Relaxed point defects in CoNiGa3 (P3m1)

Each is one defect in a periodic cell, named by the atoms that it adds and removes. Nearby atoms may have rearranged, and its site needn't be the most stable one. Unless it was free, the lattice is the bulk crystal's, which may come from another functional.

One interstitial H atom (Co8Ga24HNi8), relaxed in r2SCAN with the lattice free:
41
Lattice="4.0177 6.9352 0.0263 0 0.0371 9.7114 0 -13.9076 -9.764" pbc="T T T"
Ga 1.995 -10.458 -9.682
H 4.013 -5.875 -8.076
Ga 2.009 -8.113 -6.658
Ga 4.013 -4.567 -6.586
Ni 2.001 -5.782 -5.588
Ni 4.013 -2.301 -5.565
Ga 2.003 -10.409 -4.823
Ga 4.013 -6.941 -4.836
Ga 2.005 -3.474 -4.797
Ga 4.013 -0.002 -4.793
Co 2.005 -8.099 -4.224
Co 4.013 -4.638 -4.197
Ga 2.005 -5.791 -3.153
Ga 4.013 -2.329 -3.135
Ga 1.993 -8.121 -1.807
Ga 4.013 -4.634 -1.777
Ga 2.015 -1.185 -1.781
Ga 4.013 2.301 -1.774
Ni 1.993 -5.791 -0.737
Ni 4.013 -2.356 -0.702
Ni 2.015 1.144 -0.71
Ni 4.013 4.59 -0.699
Ga 4.013 -0.027 0.006
Ga 2.013 -3.486 0.056
Co 2.007 -8.101 0.624
Co 4.013 -4.694 0.695
Co 2.001 -1.166 0.65
Co 4.013 2.307 0.656
Ga 1.892 -5.808 1.704
Ga 4.013 -2.289 1.717
Ga 2.116 1.127 1.731
Ga 4.013 4.645 1.731
Ga 1.999 -1.141 3.079
Ga 4.013 2.366 3.104
Ni 2.007 1.191 4.149
Ni 4.013 4.652 4.163
Co 2.003 -1.127 5.513
Co 4.013 2.344 5.524
Ga 2.003 1.181 6.584
Ga 4.013 4.655 6.594
Ga 4.013 6.935 9.661
